Relaxed point defects in PSbGa2 (Pna21)

Each is one defect in a periodic cell, named by the atoms that it adds and removes. Nearby atoms may have rearranged, and its site needn't be the most stable one. Unless it was free, the lattice is the bulk crystal's, which may come from another functional.

Ga in place of one Sb atom (Ga49P24Sb23, charge -2), relaxed in r2SCAN+rVV10:
96
Lattice="-7.0074 -8.1288 -6.6991 -7.0074 8.1288 -6.6991 14.0148 0 -6.6991" pbc="T T T"
Ga 0.47 0.897 -17.75
P 2.996 -3.042 -16.774
P -0.506 -1.027 -16.781
Sb -4.097 0.995 -16.777
Sb 2.904 1.003 -16.763
Ga 3.028 -3.192 -14.398
Ga -7.488 -0.876 -14.426
Ga -0.469 -0.862 -14.407
Ga 2.801 4.897 -14.367
Ga -4.248 1.168 -14.146
Ga 2.757 1.164 -14.122
Ga -0.648 3.078 -14.026
P 4.02 -5.1 -13.426
Sb 0.588 -3.068 -13.43
Sb -9.915 -1.007 -13.427
Sb -2.907 -1 -13.43
Sb 4.105 -1.001 -13.423
P -6.5 1.021 -13.426
P 0.501 1.042 -13.437
P -2.97 3.012 -13.435
P 4.012 3.044 -13.43
Ga 0.591 5.061 -13.425
Ga 0.481 -7.267 -11.069
Ga -3.013 -4.944 -11.063
Ga -6.527 0.875 -11.057
Ga 0.478 0.883 -11.071
Ga 7.486 0.856 -11.057
Ga -10.038 3.2 -11.058
Ga -2.995 3.184 -11.07
Ga 3.979 3.196 -11.062
Ga 4.022 -4.944 -11.048
Ga 0.777 5.261 -11.021
Ga -6.262 -2.909 -10.811
Ga 0.756 -2.907 -10.801
Ga 7.748 -2.913 -10.787
Ga -9.774 -1.156 -10.797
Ga -2.752 -1.162 -10.804
Ga 4.269 -1.16 -10.79
Ga 7.751 5.222 -10.797
Ga 4.249 6.955 -10.808
Sb -7.601 -5.065 -10.072
Sb -0.588 -5.064 -10.074
P -4.013 -3.039 -10.083
P 3.003 -3.04 -10.075
P 9.999 -3.041 -10.068
P -7.52 -1.035 -10.08
P -0.504 -1.032 -10.079
P 6.505 -1.029 -10.061
Sb -4.097 0.996 -10.081
Sb 2.906 0.991 -10.073
Sb 9.915 0.99 -10.063
Sb -7.607 3.067 -10.074
Sb -0.557 3.105 -10.104
Sb 6.412 3.059 -10.078
P -4.006 5.091 -10.087
P 2.979 5.095 -10.077
P -0.494 7.083 -10.08
Sb 6.421 -5.065 -10.013
Ga -3.983 -3.188 -7.711
Ga 3.062 -3.192 -7.692
Ga -7.48 -0.883 -7.708
Ga -0.463 -0.88 -7.709
Ga -3.992 4.937 -7.716
Ga 3.032 4.937 -7.724
Ga 6.678 -1.041 -7.649
Ga -4.244 -6.975 -7.45
Ga -4.239 1.15 -7.454
Ga -0.75 2.9 -7.489
Ga -7.747 -5.223 -7.444
Ga -0.735 -5.22 -7.449
Ga 2.771 1.125 -7.438
Ga 9.77 1.136 -7.418
Ga -7.768 2.892 -7.44
Ga 6.27 2.885 -7.447
P -6.492 -7.105 -6.731
P -2.987 -5.095 -6.734
Sb -6.407 -3.072 -6.727
Sb 0.618 -3.07 -6.728
Sb 11.073 -1.054 -6.738
Sb -2.892 -1.001 -6.727
Sb 4.167 -0.999 -6.744
P -6.483 1.023 -6.732
P 0.51 1.035 -6.731
P 7.511 1.014 -6.738
P -2.993 3.034 -6.73
P 4.013 3.027 -6.733
Sb -6.423 5.058 -6.729
Sb 0.595 5.06 -6.735
Ga 0.485 0.873 -4.361
Ga -3.021 3.179 -4.358
Ga 0.749 -2.904 -4.1
Ga -2.767 -1.177 -4.094
Ga 4.272 -1.162 -4.119
P -0.513 -1.029 -3.377
Sb 2.913 0.992 -3.377
Ga -0.517 -0.876 -0.997

Ga in place of one P atom (Ga49P23Sb24, charge -2), relaxed in r2SCAN+rVV10:
96
Lattice="-7.0074 -8.1288 -6.6991 -7.0074 8.1288 -6.6991 14.0148 0 -6.6991" pbc="T T T"
Ga 0.448 0.793 -17.766
P 2.973 -3.028 -16.795
Sb -4.091 0.997 -16.783
P -0.538 -1.067 -16.694
Sb 2.876 0.992 -16.741
Ga 2.958 -3.151 -14.42
Ga -7.5 -0.885 -14.405
Ga -0.525 -0.876 -14.36
Ga 2.998 4.959 -14.402
Ga -4.269 1.167 -14.152
Ga 6.2 -5.251 -14.104
Ga 2.765 1.163 -14.133
Ga -0.776 2.917 -14.146
P 3.941 -5.029 -13.445
Sb 0.55 -3.051 -13.399
Sb -9.914 -0.961 -13.44
Sb -2.946 -0.983 -13.396
Sb 4.102 -0.992 -13.428
P -6.512 1.036 -13.436
P 0.499 1.038 -13.42
P -3.015 3.038 -13.412
P 4.002 3.049 -13.421
Sb 0.57 5.053 -13.412
Ga 0.486 -7.257 -11.06
Ga -3.04 -4.961 -11.074
Ga 4.002 -4.932 -11.075
Ga -6.552 0.878 -11.063
Ga 0.472 0.878 -11.056
Ga 7.496 0.867 -11.055
Ga -10.05 3.171 -11.058
Ga 3.984 3.187 -11.054
Ga -3.036 3.202 -11.044
Ga -6.278 -2.916 -10.805
Ga 0.741 -2.912 -10.783
Ga 7.728 -2.938 -10.817
Ga -2.779 -1.162 -10.775
Ga 4.254 -1.166 -10.804
Ga -9.783 -1.14 -10.812
Ga 0.744 5.229 -10.797
Ga 7.729 5.231 -10.815
Ga 4.262 6.961 -10.82
Sb -0.607 -5.067 -10.081
Sb 6.413 -5.101 -10.055
Sb -7.631 -5.041 -10.055
P -4.026 -3.051 -10.08
P 2.996 -3.036 -10.081
P 9.978 -3.044 -10.083
P -7.527 -1.032 -10.082
P -0.519 -1.027 -10.068
P 6.502 -1.039 -10.081
Sb -4.125 1.008 -10.07
Sb 2.899 0.991 -10.071
Sb 9.924 0.998 -10.075
Sb -7.618 3.064 -10.063
Sb -0.603 3.072 -10.065
Sb 6.413 3.055 -10.075
P -4.028 5.111 -10.074
P 2.992 5.095 -10.082
P -0.518 7.1 -10.081
Ga -4.009 -3.196 -7.7
Ga 3.05 -3.172 -7.718
Ga -7.465 -0.872 -7.706
Ga -0.487 -0.857 -7.692
Ga 6.542 -0.874 -7.715
Ga 3.036 4.941 -7.716
Ga -4.013 4.974 -7.692
Ga -0.71 -5.181 -7.451
Ga 6.268 2.9 -7.454
Ga -4.255 -6.885 -7.407
Ga -4.264 1.18 -7.448
Ga 2.747 1.156 -7.445
Ga 9.788 1.157 -7.432
Ga -7.753 2.91 -7.425
Ga -0.751 2.927 -7.436
Sb 11.136 -1.012 -6.754
Ga -6.503 -7.089 -6.722
P -2.921 -5.05 -6.729
Sb -6.451 -3.069 -6.743
Sb 0.634 -3.045 -6.748
Sb -2.934 -0.987 -6.749
Sb 4.124 -0.987 -6.736
P -6.507 1.035 -6.723
P 0.502 1.048 -6.713
P 7.531 1.028 -6.732
P 4.021 3.029 -6.747
P -3.008 3.055 -6.741
Sb -6.456 5.065 -6.739
Sb 0.617 5.074 -6.737
Ga -3.017 3.201 -4.372
Ga 0.469 0.882 -4.325
Ga 0.736 -2.917 -4.126
Ga -2.783 -1.177 -4.132
Ga 4.238 -1.143 -4.11
P -0.543 -1.07 -3.451
Sb 2.917 0.998 -3.356
Ga -0.432 -0.843 -1.092
